Relaxed point defects in Ba8ZrTi7O24 (I4mm)

Each is one defect in a periodic cell, named by the atoms that it adds and removes. Nearby atoms may have rearranged, and its site needn't be the most stable one. Unless it was free, the lattice is the bulk crystal's, which may come from another functional.

Cr in place of one Ti atom (Ba16CrO48Ti13Zr2, charge +2), loosely relaxed in r2SCAN:
80
Lattice="4.005 -4.005 8.2181 -4.005 4.005 8.2181 -8.0101 -8.0101 0" pbc="T T T"
Zr -4.017 -4.016 2.04
Ti -0.06 -0.056 2.122
O -7.994 -7.984 4.017
Ba -6.034 -6.03 4.103
O -4.045 -3.997 4.117
Ba -2.014 -1.983 4.078
Ba 1.965 -2.008 4.085
Ba -2.012 1.959 4.088
O -9.705 -3.935 6.047
O -6.307 -3.935 6.043
O -6.005 -7.987 6.073
O -4.046 -5.941 6.084
O -8.007 -5.84 6.115
Ti -3.871 -4.058 6.146
O -2.007 -3.998 6.089
O -4.019 -1.97 6.078
O 0.001 -1.995 6.085
O -1.938 0.027 6.067
Ti -4.06 -8.087 6.219
Ti -0.013 -4.117 6.223
Ti -0.049 -0.176 6.171
Ti -4.077 -0.066 6.206
Cr -8.009 -4.167 6.301
O -8.006 -7.988 8.042
O -8.005 -4.019 7.96
O -4.05 -3.983 8.028
O -0.005 -4.014 8.045
O -4.007 0.001 8.048
O -4.01 -8.019 8.05
Ba -5.93 -6.032 8.215
Ba -2.053 -6.021 8.21
Ba 2.022 -2.055 8.213
Ba -5.977 -2.027 8.19
Ba -2.055 -2.034 8.216
Ba -5.982 1.993 8.214
Ba -2.1 1.973 8.216
O -7.986 -5.915 10.144
O -3.987 -10.002 10.195
O -5.936 -7.996 10.159
O -2.068 -8 10.162
O -3.997 -5.952 10.196
O 0.019 -5.934 10.179
O -9.963 -3.992 10.2
O -5.978 -3.99 10.189
O -1.981 -3.99 10.185
O 2.066 -3.993 10.195
O -7.99 -2.088 10.159
O 0.02 -2.063 10.174
O -3.998 -1.969 10.212
O -5.936 0.019 10.193
O -2.071 0.024 10.19
O -3.99 2.06 10.218
Ti -4.008 -8.105 10.348
Ti -4.079 -4.074 10.33
Ti -0.09 -4.017 10.343
Zr 0 -0.001 10.254
Ti -8.073 -4.017 10.426
Ti -4.016 -0.082 10.374
O -4.008 -8.034 12.172
O -8.012 -4.006 12.239
O -4.01 -3.997 12.199
O -0.004 -4.001 12.193
O -4.014 0 12.226
O -7.978 -7.988 12.331
Ba -5.974 -6.018 12.329
Ba -2.059 -6.006 12.318
Ba -5.998 -2.055 12.316
Ba -2.035 -2.058 12.308
O -7.994 -5.981 14.301
O -3.997 -5.933 14.33
O -5.99 -3.968 14.301
O -1.965 -3.96 14.296
O -4.003 -1.958 14.299
O 0.054 -1.936 14.294
O -2.003 0.003 14.309
Ti -4.071 -4.09 14.417
Ti -0.15 -0.057 14.365
O -7.964 -7.997 16.245
O -4 -3.989 16.29
Ba -6.059 -6.04 16.405

Cr in place of one Ti atom (Ba16CrO48Ti13Zr2, atomic moments summing to 1.8 μB), loosely relaxed in r2SCAN:
80
Lattice="4.005 -4.005 8.2181 -4.005 4.005 8.2181 -8.0101 -8.0101 0" pbc="T T T"
O -8.011 -6.048 2.023
Zr -4.019 -4.009 2.048
Ti -8.003 -7.986 2.12
O -0.002 -0.011 3.997
Ba -9.992 -6.013 4.118
Ba -6.025 -6.016 4.117
O -4.035 -4.002 4.089
Ba -1.987 -1.997 4.115
Ba 1.991 -1.994 4.117
O -6.016 -8.012 6.078
O -8.009 -6.012 6.087
O -4.01 -6.014 6.096
O -6.036 -4.004 6.084
O -2.005 -4.004 6.086
O -4.01 -1.993 6.094
O 0 -1.997 6.087
O -1.995 -0.002 6.081
Ti -4.003 -8.011 6.238
Ti -4 -4.004 6.171
Ti 0.003 -4.007 6.232
Ti -4.003 -0.002 6.231
Ti 0.006 -0.006 6.199
Ti -8.009 -4.006 6.265
O -8 -8.01 8.072
O -4.005 -8.011 8.075
O -8.01 -4.006 8.078
O -4.015 -4.006 8.067
O 0 -4.005 8.06
O -4.005 -0.002 8.064
Ba -5.966 -10.044 8.19
Ba -5.96 -5.984 8.194
Ba -2.046 -5.974 8.189
Ba -5.971 -2.027 8.196
Ba -2.036 -2.037 8.192
Ba -2.042 2.029 8.193
O -5.869 -8.012 10.144
O -2.139 -8.012 10.145
O -4.005 -5.978 10.24
O -7.997 -5.94 10.177
O -0.02 -5.941 10.174
O -10.021 -4.024 10.207
O -6.007 -3.995 10.209
O -2.012 -3.994 10.204
O 2.006 -4.022 10.204
O -8.03 -2.074 10.176
O 0.017 -2.073 10.173
O -4.006 -2.004 10.209
O -5.958 -0.004 10.179
O -2.051 -0.005 10.179
O -4.005 1.988 10.209
Zr -7.99 -8.012 10.265
Ti -4.005 -4.024 10.34
Cr -4.004 -8.007 10.358
Ti -8.008 -4.006 10.367
Ti 0.004 -4.007 10.358
Ti -4.004 0.003 10.358
O -4.003 -8.012 12.126
O -8.01 -4.007 12.209
O -4.008 -3.994 12.217
O 0 -4.006 12.202
O -4.004 -0.002 12.204
O -7.986 -8.01 12.307
Ba -5.984 -6.005 12.333
Ba -2.026 -5.998 12.336
Ba -5.997 -2.007 12.332
Ba -2.014 -2.014 12.334
O -5.985 -8.012 14.301
O -8.008 -6.002 14.316
O -4.009 -6.001 14.305
O -6.006 -4.006 14.297
O -2.014 -4.003 14.3
O -4.009 -2.007 14.305
O 0.002 -2.011 14.312
O -2.006 -0.003 14.305
Ti -4.005 -4.004 14.418
Ti 0.002 -0.006 14.389
O -8.005 -8.008 16.284
O -4.018 -4.003 16.29
Ba -6.048 -6.036 16.412
Ba -1.965 -1.974 16.412

Cr in place of one Ti atom (Ba16CrO48Ti13Zr2, charge -2, atomic moments summing to 1.8 μB), loosely relaxed in r2SCAN:
80
Lattice="4.005 -4.005 8.2181 -4.005 4.005 8.2181 -8.0101 -8.0101 0" pbc="T T T"
Zr -4.003 -4.006 2.047
Cr 0.001 -0.002 2.02
O -8.01 -8.008 4.087
Ba -6.036 -6.042 4.113
O -4.006 -4.003 4.098
Ba -1.97 -1.974 4.11
Ba 1.975 -1.974 4.107
Ba -1.977 1.976 4.108
O -5.995 -8.01 6.092
O -8.01 -5.991 6.094
O -4.003 -6.011 6.097
O -6.016 -4.004 6.094
O -1.993 -4.005 6.094
O -4.005 -1.988 6.097
O 0.002 -2.007 6.095
O -2.011 0.002 6.091
Ti -0.001 -0.006 6.101
Ti -4.007 -8.013 6.226
Ti -8.007 -4.013 6.226
Ti -4.003 -4.011 6.168
Ti -0.002 -4.008 6.225
Ti -4.005 -0.007 6.225
O -8.01 -8.008 8.086
O -3.998 -8.008 8.082
O -8.007 -4 8.082
O -4.005 -4.002 8.083
O 0 -4.008 8.082
O -4.008 0 8.079
Ba -5.979 -5.984 8.178
Ba -2.037 -5.973 8.183
Ba -5.971 -2.038 8.185
Ba -2.029 -2.032 8.177
Ba 2.031 -2.032 8.169
Ba -2.033 2.031 8.169
O -4.003 -9.985 10.223
O -5.936 -8 10.181
O -2.069 -7.999 10.176
O -4.002 -5.983 10.209
O -8.001 -5.938 10.187
O -0.009 -5.94 10.182
O -9.985 -4.005 10.221
O -5.99 -4.002 10.205
O -2.019 -4.004 10.205
O 1.977 -4.005 10.22
O -8.002 -2.068 10.182
O -0.006 -2.07 10.186
O -4.005 -2.014 10.21
O -5.94 -0.008 10.176
O -2.07 -0.007 10.181
Zr 0.002 -0.001 10.23
O -4.004 1.977 10.223
Ti -4.005 -8.056 10.344
Ti -8.048 -4.006 10.345
Ti -4.003 -4.01 10.321
Ti 0.04 -4.004 10.344
Ti -4.004 0.035 10.346
O -4.004 -8.003 12.208
O -8.001 -4.005 12.211
O -4.004 -4.002 12.219
O -0.006 -4.003 12.21
O -4.002 -0.006 12.21
O -8.01 -8.007 12.328
Ba -5.993 -5.998 12.331
Ba -2.017 -5.992 12.337
Ba -5.99 -2.018 12.335
Ba -2.013 -2.017 12.331
O -6.002 -8.007 14.32
O -8.007 -5.999 14.324
O -4.006 -5.993 14.303
O -5.997 -4.005 14.3
O -2.009 -4.001 14.3
O -4.002 -2.004 14.304
O 0 -2 14.323
O -2.004 0 14.321
Ti -4.004 -4.01 14.408
Ti 0.001 -0.005 14.375
O -4.005 -4.003 16.299
O -8.01 -8.008 16.356
Ba -6.043 -6.048 16.399
Ba -1.962 -1.968 16.399

Cr in place of one Ti atom (Ba16CrO48Ti13Zr2, charge -1, atomic moments summing to 2.7 μB), loosely relaxed in r2SCAN:
80
Lattice="4.005 -4.005 8.2181 -4.005 4.005 8.2181 -8.0101 -8.0101 0" pbc="T T T"
Cr -0.003 -0.011 2.024
Zr -4.005 -4.011 2.054
O -8.01 -8.007 4.099
Ba -6.04 -6.048 4.1
O -4.011 -3.995 4.1
Ba -1.966 -1.982 4.092
Ba 1.975 -1.986 4.094
Ba -1.97 1.964 4.095
O -6.004 -7.985 6.092
O -8.014 -5.954 6.094
O -4.007 -5.965 6.091
O -6.032 -3.981 6.089
O -2.007 -3.982 6.088
O -0.001 -1.963 6.096
O -4.009 -1.942 6.09
Ti 0.013 -0.055 6.11
O -2.019 0.026 6.089
Ti -3.995 -8.061 6.225
Ti -7.985 -4.056 6.225
Ti -3.981 -4.064 6.166
Ti 0.017 -4.057 6.223
Ti -3.989 -0.058 6.221
O -8.01 -8.002 8.079
O -4 -8.001 8.068
O -8.01 -3.996 8.069
O -4.006 -3.995 8.062
O -0.003 -4.004 8.065
O -4.01 0.006 8.063
Ba -5.976 -5.993 8.194
Ba -2.034 -5.983 8.2
Ba -10.047 -2.058 8.196
Ba -5.967 -2.053 8.2
Ba -2.026 -2.046 8.193
Ba 2.034 -2.049 8.185
Ba -5.962 2.027 8.203
Ba -2.031 2.019 8.188
O -4.004 -9.987 10.224
O -5.934 -8 10.178
O -2.071 -8.001 10.172
O -4.001 -5.974 10.208
O -7.997 -5.939 10.187
O -0.01 -5.943 10.182
O -9.983 -4.009 10.222
O -5.983 -4 10.205
O -2.014 -4.001 10.205
O 1.974 -4.008 10.223
O -8.002 -2.071 10.179
O -0.003 -2.072 10.185
O -4.002 -2.004 10.209
O -5.943 -0.009 10.174
O -2.068 -0.006 10.18
Zr 0.003 -0.005 10.237
O -4.004 1.973 10.223
Ti -4.01 -4.024 10.333
Ti -4.004 -8.068 10.352
Ti -8.052 -4.011 10.351
Ti 0.031 -4.01 10.354
Ti -4.004 0.02 10.356
O -4.009 -7.999 12.209
O -8.005 -3.999 12.212
O -4.005 -3.997 12.219
O -0.009 -3.997 12.215
O -4.005 -0.003 12.217
O -8.011 -8.001 12.334
Ba -5.994 -6.004 12.322
Ba -2.019 -6.002 12.325
Ba -5.987 -2.029 12.32
Ba -2.015 -2.023 12.319
O -6.019 -7.984 14.32
O -8.009 -5.951 14.322
O -4.01 -5.954 14.303
O -6.004 -3.978 14.299
O -2.022 -3.975 14.298
O -4.006 -1.963 14.304
O -0.002 -1.949 14.322
O -2.018 0.026 14.319
Ti -3.991 -4.054 14.415
Ti 0.021 -0.056 14.378
O -8.012 -8.006 16.35
O -4.007 -3.998 16.29

Cr in place of one Ti atom (Ba16CrO48Ti13Zr2, charge +1, atomic moments summing to 0.9 μB), loosely relaxed in r2SCAN:
80
Lattice="4.005 -4.005 8.2181 -4.005 4.005 8.2181 -8.0101 -8.0101 0" pbc="T T T"
Zr -4.021 -4.016 2.039
Ti -0.06 -0.058 2.112
O -8.001 -7.996 3.992
Ba -6.045 -6.037 4.118
O -4.044 -3.992 4.116
Ba -2.009 -1.982 4.09
Ba 1.969 -1.995 4.091
Ba -1.989 1.967 4.113
O -9.73 -3.961 6.049
O -5.986 -8 6.076
O -7.998 -5.947 6.137
O -4.036 -5.943 6.085
Ti -3.903 -4.061 6.147
O -6.265 -3.963 6.051
O -2.02 -3.986 6.085
O -4.029 -1.967 6.082
O 0.004 -1.968 6.077
O -1.95 0.016 6.074
Ti -4.056 -8.087 6.216
Ti -0.022 -4.084 6.215
Ti -4.079 -0.064 6.216
Ti -0.052 -0.106 6.192
Cr -8.006 -4.161 6.274
O -4.003 -8.015 8.048
O -8.006 -4.051 8.029
O -4.043 -3.988 8.037
O -0.01 -3.997 8.041
O -4.008 0.005 8.055
O 0 -0.015 8.069
Ba -5.976 -6.011 8.191
Ba -2.048 -6.014 8.202
Ba -6.006 -2.056 8.176
Ba -2.055 -2.033 8.203
Ba 2.02 -2.048 8.202
Ba -5.991 2.002 8.205
Ba -2.052 2.001 8.189
O -3.986 -10.005 10.181
O -5.935 -7.997 10.156
O -2.068 -7.996 10.156
O -3.995 -5.95 10.196
O -7.984 -5.936 10.19
O 0.016 -5.931 10.183
O -9.971 -3.997 10.2
O -5.968 -3.992 10.195
O -1.98 -3.988 10.189
O 2.057 -3.993 10.191
O -7.989 -2.077 10.174
O 0.02 -2.071 10.187
O -3.999 -1.964 10.205
O -5.939 0.024 10.185
O -2.07 0.024 10.186
O -3.991 2.058 10.201
Ti -4.008 -8.11 10.337
Ti -4.077 -4.076 10.327
Zr 0.002 -0.006 10.261
Ti -8.076 -4.024 10.381
Ti -0.083 -4.016 10.355
Ti -4.016 -0.073 10.354
O -4.007 -8.045 12.159
O -8.007 -4.005 12.214
O -4.006 -3.994 12.201
O -0.004 -4 12.203
O -4.014 0.012 12.213
O -7.979 -7.999 12.337
Ba -5.976 -6.022 12.334
Ba -2.065 -6.017 12.332
Ba -6.004 -2.053 12.31
Ba -2.039 -2.049 12.313
O -7.98 -5.981 14.3
O -3.996 -5.911 14.339
O -5.988 -3.96 14.296
O -1.969 -3.951 14.297
O -4.006 -1.933 14.292
O 0.047 -1.941 14.3
O -1.996 0.014 14.307
Ti -4.07 -4.082 14.414
Ti -0.132 -0.057 14.366
O -7.971 -7.998 16.251
O -4.003 -3.975 16.294
Ba -6.032 -6.065 16.392

Co in place of one Ti atom (Ba16CoO48Ti13Zr2, charge -1, atomic moments summing to 3.9 μB), loosely relaxed in r2SCAN:
80
Lattice="4.005 -4.005 8.2181 -4.005 4.005 8.2181 -8.0101 -8.0101 0" pbc="T T T"
Zr -4.004 -4.005 2.048
Ti -7.945 -7.949 2.096
O -0.004 -0.016 3.98
Ba -6.012 -10 4.132
Ba -9.977 -5.997 4.133
Ba -6.023 -5.991 4.128
O -3.99 -4.007 4.094
Ba -6.012 -1.998 4.135
Ba -1.984 -1.991 4.132
O -6.016 -8.017 6.078
O -8.012 -6.09 6.078
O -3.999 -6.012 6.099
O -5.938 -4.002 6.093
O -1.982 -4 6.094
O -3.999 -1.974 6.098
O -0.006 -2.008 6.078
O -2.017 -0.007 6.079
Ti -7.983 -7.983 6.194
Ti -3.981 -8.018 6.228
Ti -4.037 -4.021 6.177
Ti 0.007 -4.004 6.24
Ti -3.98 -0.01 6.222
Co -8.004 -4.002 6.273
O -4.009 -8.009 8.07
O -8.015 -4.006 8.062
O -3.998 -4.01 8.097
O -0.002 -4.005 8.087
O -4.008 0 8.063
O -0.002 -0.014 8.076
Ba -10.029 -5.972 8.166
Ba -5.982 -5.972 8.176
Ba -2.018 -5.972 8.173
Ba -5.977 -2.04 8.17
Ba -2.022 -2.037 8.174
Ba 2.035 -2.034 8.175
O -4.025 -10.072 10.2
O -5.948 -8.041 10.167
O -2.081 -8.039 10.163
O -4.025 -6.039 10.2
O -8.044 -5.944 10.176
O -0.03 -5.947 10.186
O -10.067 -4.03 10.201
O -6.056 -4.026 10.206
O -2.059 -4.027 10.21
O 1.963 -4.028 10.211
O -8.041 -2.087 10.174
O -4.025 -2.057 10.197
O -0.029 -2.085 10.184
O -5.945 -0.036 10.16
O -2.083 -0.03 10.159
O -4.025 1.965 10.197
Ti -4.004 -7.937 10.341
Ti -3.934 -3.944 10.315
Zr -0.001 -0.004 10.266
Ti -4.004 0.071 10.335
Ti -7.939 -4.005 10.374
Ti 0.079 -4.006 10.359
O -4.006 -8.009 12.181
O -8.014 -4.004 12.219
O -4.011 -4 12.201
O -0.002 -4.003 12.211
O -4.005 0.001 12.183
Ba -5.978 -1.999 12.347
Ba -2.001 -2 12.344
O -0.015 0.007 12.313
Ba -5.973 -6.004 12.356
O -6.079 -8.006 14.313
O -8.021 -5.981 14.32
O -4.005 -5.921 14.296
O -6.022 -3.991 14.299
O -2.012 -3.987 14.294
O -4.006 -1.988 14.295
O -0.013 -2.004 14.315
O -2.032 0.003 14.31
Ti -7.971 -8.024 14.394
Ti -3.982 -4.031 14.41
O -4.003 -3.99 16.293
O -0.018 -0.004 16.314
Ba -6.022 -6.039 16.393
Ba -1.97 -1.969 16.392

Co in place of one Ti atom (Ba16CoO48Ti13Zr2, charge +1, atomic moments summing to 1.9 μB), relaxed in r2SCAN:
80
Lattice="4.005 -4.005 8.2181 -4.005 4.005 8.2181 -8.0101 -8.0101 0" pbc="T T T"
O -6.085 -7.98 1.978
Zr -4.027 -4.004 2.055
Ti 0.051 -0.103 2.083
O -8.028 -7.986 3.949
Ba -5.992 -10.002 4.14
Ba -9.959 -5.999 4.109
Ba -6.039 -5.999 4.103
Ba -1.986 -6.016 4.141
O -4.006 -4 4.115
Ba -1.996 -1.988 4.144
O -6.06 -8.006 6.071
O -8.034 -5.991 6.088
O -4.026 -6 6.101
O -6.062 -4.002 6.106
O -2.044 -4 6.108
O -4.03 -1.988 6.109
O -0.024 -1.973 6.076
O -2.042 0.005 6.085
Ti -7.947 -8.029 6.195
Ti -3.936 -8.023 6.216
Ti -3.955 -4.02 6.172
Ti 0.056 -4.026 6.24
Ti -3.939 -0.01 6.23
Ti -7.956 -4.022 6.271
O -8.006 -8.006 8.069
O -4.008 -8.015 8.059
O -8.01 -4.004 8.082
O -4.024 -4.017 8.125
O -0.009 -4.002 8.067
O -4.011 0.005 8.074
Ba -5.956 -10.028 8.184
Ba -10.015 -5.992 8.173
Ba -5.95 -6.009 8.188
Ba -2.023 -5.996 8.192
Ba -5.969 -2.02 8.168
Ba -2.004 -2.029 8.171
O -4.013 -9.808 10.184
O -5.933 -8.023 10.23
O -2.086 -8.022 10.228
O -4.012 -6.258 10.183
O -8.051 -5.933 10.185
O 0.001 -5.935 10.178
O -6.014 -4.049 10.202
O -2.084 -4.05 10.194
O 1.992 -3.971 10.198
O -8.006 -2.085 10.182
O -0.048 -2.079 10.179
O -4.014 -2.019 10.215
O -5.941 -0.006 10.181
O -2.081 -0.002 10.181
O -4.016 2.021 10.214
Zr -7.988 -8.011 10.275
Co -4.003 -8.023 10.302
Ti -3.958 -3.875 10.296
Ti -7.93 -4.008 10.364
Ti 0.075 -4.003 10.355
Ti -4.002 0.019 10.358
O -4.003 -8.021 12.138
O -8.009 -4.004 12.209
O -4.023 -4.025 12.17
O -0.005 -4.002 12.199
O -4.013 0.008 12.186
Ba -5.95 -6.024 12.322
Ba -2.033 -6.015 12.317
O -0.016 -0.002 12.333
Ba -1.989 -2.018 12.359
O -6.037 -8.008 14.326
O -8.026 -6 14.316
O -4.029 -5.999 14.303
O -6.045 -4.002 14.292
O -2.063 -4.003 14.297
O -4.028 -1.997 14.297
O -0.02 -1.997 14.327
O -2.059 0.004 14.318
Ti -7.943 -8.018 14.391
Ti -3.953 -4.024 14.41
O -4.019 -4.006 16.284
O -0.013 0.013 16.334
Ba -6.032 -6.02 16.411
Ba -1.972 -1.982 16.389

Co in place of one Ti atom (Ba16CoO48Ti13Zr2, charge +3, atomic moments summing to 1.9 μB), loosely relaxed in r2SCAN:
80
Lattice="4.005 -4.005 8.2181 -4.005 4.005 8.2181 -8.0101 -8.0101 0" pbc="T T T"
O -6.173 -7.996 2.01
O -8.017 -6.194 2.016
O -0.009 -1.768 2.012
O -1.866 0.013 2.011
Zr -4 -4.007 2.064
Co -8.014 -7.999 2.158
O -8.017 -8 3.958
Ba -6.027 -9.989 4.086
Ba -6.016 -6.021 4.091
Ba -2.007 -6.006 4.147
O -4.005 -4.006 4.106
Ba -5.993 -2.011 4.148
Ba -1.987 -1.99 4.091
Ba -1.985 1.985 4.091
O -6.028 -8.007 6.079
O -8.011 -6.022 6.086
O -4.01 -6.021 6.107
O -6.026 -4.009 6.106
O -1.999 -4.004 6.102
O -4.002 -1.992 6.111
O -0.005 -1.981 6.08
O -1.992 -0.003 6.084
Ti -4.005 -8.024 6.244
Ti -8.014 -4.014 6.244
Ti -3.99 -4.005 6.184
Ti 0.026 -4.002 6.234
Ti -8.006 -8.01 6.262
Ti -3.991 0.017 6.252
O -4.009 -8.028 8.079
O -8.025 -4.009 8.079
O -4.002 -4.007 8.096
O 0.015 -4 8.069
O -4.001 0.014 8.087
O -0.001 0.001 8.081
Ba -10.063 -5.951 8.208
Ba -5.975 -5.983 8.173
Ba -2.016 -5.989 8.169
Ba 2.052 -2.054 8.205
Ba -5.983 -2.029 8.17
Ba -2.021 -2.037 8.172
O -5.92 -8.041 10.165
O -2.089 -8.046 10.162
O -4.001 -6.002 10.213
O -8.027 -5.922 10.168
O 0.011 -5.926 10.166
O -5.994 -4.01 10.209
O -2.01 -4.008 10.209
O -8.017 -2.085 10.165
O 0.004 -2.08 10.17
O -4.001 -2.014 10.215
O -5.915 0.04 10.162
O -2.094 0.045 10.164
Ti -4.003 -7.895 10.348
Ti -7.877 -4.004 10.344
Ti -3.989 -4.026 10.336
Ti -0.1 -4.006 10.349
Ti -4.004 -0.154 10.344
Zr -0.001 0.001 10.282
O -4.002 -8.018 12.175
O -8.015 -4.001 12.175
O -4.001 -4.01 12.164
O 0.007 -4.008 12.178
O -4.008 0.007 12.175
O -0.003 0.002 12.314
Ba -6.003 -6.006 12.359
Ba -1.997 -2.01 12.361
O -5.994 -8.011 14.298
O -8.015 -5.988 14.297
O -4.006 -6.002 14.303
O -6.005 -4.007 14.298
O -2.012 -4.009 14.3
O -4.006 -2.009 14.3
O 0 -2.024 14.304
O -2.029 0.002 14.294
Ti -8 -8.003 14.37
Ti -3.996 -4.008 14.451
O -8.013 -8.003 16.229
O -4.003 -4.005 16.287
Ba -6.048 -6.053 16.427
Ba -1.957 -1.954 16.428

Co in place of one Ti atom (Ba16CoO48Ti13Zr2, charge -3, atomic moments summing to 2.1 μB), loosely relaxed in r2SCAN:
80
Lattice="4.005 -4.005 8.2181 -4.005 4.005 8.2181 -8.0101 -8.0101 0" pbc="T T T"
O -6.042 -8.006 2.026
Zr -4.003 -4.003 2.037
Ti 0.016 -0.026 2.066
O -0.015 -0.01 3.985
Ba -6.008 -9.997 4.125
O -4.009 -8.009 4.14
Ba -9.969 -5.996 4.142
Ba -6.023 -6.016 4.122
O -3.987 -3.981 4.1
Ba -6.047 -2.028 4.141
Ba -1.979 -2.003 4.138
O -6.039 -8.025 6.092
Ti -3.984 -8.027 6.126
O -8.016 -6.118 6.095
O -3.997 -5.989 6.115
Co -8.01 -4.006 6.119
O -5.909 -4.002 6.118
O -1.972 -3.997 6.101
O -4.003 -1.965 6.106
O -0.012 -2.026 6.076
O -2.033 -0.01 6.077
Ti -7.985 -7.972 6.177
Ti -4.051 -4.028 6.156
Ti 0 -4.007 6.241
Ti -3.99 -0.01 6.226
Ba -5.969 -10.037 8.148
O -4.01 -8.007 8.066
Ba -10.006 -5.953 8.132
Ba -5.989 -5.974 8.127
Ba -2.038 -5.994 8.145
O -3.987 -3.99 8.144
O -0.002 -4.006 8.105
Ba -6.006 -2.064 8.134
O -4.008 0.005 8.077
O -0.016 -0.018 8.099
Ba -2.024 -2.044 8.161
O -8.009 -4.008 8.34
O -4.008 -10.018 10.184
O -5.951 -8.001 10.153
O -2.061 -8.001 10.151
O -4.004 -5.968 10.186
O -0.007 -5.933 10.193
Ti -7.992 -4.007 10.185
O -5.99 -3.998 10.247
O -2.009 -4 10.217
O 1.989 -3.999 10.219
O -0.005 -2.074 10.194
O -4.006 -1.984 10.194
O -5.938 0.01 10.159
O -2.075 0.016 10.159
O -4.008 2.024 10.195
Ti -4.005 -8.045 10.282
O -8.013 -5.951 10.268
Ti -3.995 -4.037 10.282
O -8.013 -2.055 10.266
Ti -4.006 -0.03 10.328
Zr -0.002 -0.006 10.256
Ti 0.012 -4.006 10.354
O -4.004 -8.01 12.111
O -3.994 -3.991 12.204
O -0.005 -4.004 12.211
O -4.005 0.001 12.171
Ba -5.977 -6.016 12.338
Ba -6.002 -2.028 12.342
O -0.022 -0.019 12.318
Ba -2.02 -2.013 12.355
O -6.104 -8.014 14.335
O -8.018 -6.009 14.334
O -4.002 -5.902 14.311
O -6.002 -3.995 14.309
O -2.007 -3.989 14.295
O -4.006 -1.974 14.294
O -0.015 -2.013 14.323
O -2.043 -0.001 14.319
Ti -7.959 -8.016 14.375
Ti -3.996 -4.051 14.392
Ba -6.012 -6.055 16.345
O -3.994 -3.99 16.316
Ba -1.973 -1.972 16.379
O -0.022 -0.007 16.358

Co in place of one Ti atom (Ba16CoO48Ti13Zr2, charge -2, atomic moments summing to 3 μB), loosely relaxed in r2SCAN:
80
Lattice="4.005 -4.005 8.2181 -4.005 4.005 8.2181 -8.0101 -8.0101 0" pbc="T T T"
O -6.073 -8.032 2.024
Zr -4 -4.001 2.035
Ti -7.949 -7.95 2.084
O -0.022 -0.014 3.989
Ba -6.004 -9.978 4.124
O -4.014 -8.011 4.146
Ba -9.958 -5.997 4.128
Ba -6.022 -6.013 4.115
O -3.994 -3.982 4.1
Ba -1.974 -1.984 4.141
O -6.046 -8.02 6.097
Ti -3.966 -8.017 6.12
O -8.021 -6.096 6.092
O -4.004 -5.992 6.111
Co -8.003 -4.004 6.117
O -5.932 -4 6.11
O -1.987 -4 6.095
O -4.011 -1.975 6.103
O -0.013 -2.016 6.082
O -2.03 -0.004 6.082
Ti -7.977 -7.973 6.179
Ti -4.04 -4.018 6.166
Ti 0.006 -4.002 6.234
Ti -3.975 -0.003 6.225
O -4.011 -8.012 8.058
Ba -5.984 -5.972 8.143
O -3.999 -3.999 8.119
O -0.005 -4.005 8.089
O -4.01 0 8.069
O -0.017 -0.01 8.085
Ba -5.964 -10.029 8.157
Ba -10.002 -5.956 8.16
Ba -2.028 -5.983 8.157
Ba -5.995 -2.05 8.151
Ba -2.021 -2.033 8.166
O -8.014 -4.009 8.343
O -2.067 -8.04 10.147
O -4.023 -10.078 10.184
O -5.959 -8.041 10.155
O -4.024 -6.03 10.176
O -0.029 -5.943 10.191
Ti -7.931 -4.005 10.188
O -6.025 -4.026 10.248
O -2.05 -4.025 10.209
O 1.959 -4.027 10.212
O -4.023 -2.053 10.193
O -0.029 -2.086 10.19
O -5.943 -0.033 10.161
O -2.083 -0.031 10.163
O -4.025 1.963 10.195
Ti -4.002 -7.935 10.272
O -8.034 -5.963 10.271
Ti -3.937 -3.941 10.302
O -8.035 -2.067 10.271
Zr -0.004 -0.004 10.255
Ti -4.004 0.072 10.333
Ti 0.071 -4.004 10.356
O -4.004 -8.012 12.104
O -3.999 -4.002 12.207
O -0.005 -4.003 12.211
O -4.008 -0.001 12.179
Ba -5.975 -5.986 12.329
Ba -2.03 -6 12.347
Ba -5.989 -2.022 12.335
O -0.013 -0.021 12.322
Ba -2.017 -2.006 12.353
O -6.084 -8.014 14.333
O -8.013 -6.016 14.333
O -4.006 -5.915 14.317
O -6.004 -3.996 14.314
O -2.013 -3.992 14.298
O -4.01 -1.986 14.298
O -0.008 -2.013 14.321
O -2.035 0 14.313
Ti -7.963 -8.013 14.386
Ti -3.977 -4.039 14.395
O -3.994 -3.994 16.301
O -0.018 -0.018 16.339
Ba -6.01 -6.042 16.367
Ba -1.974 -1.968 16.385
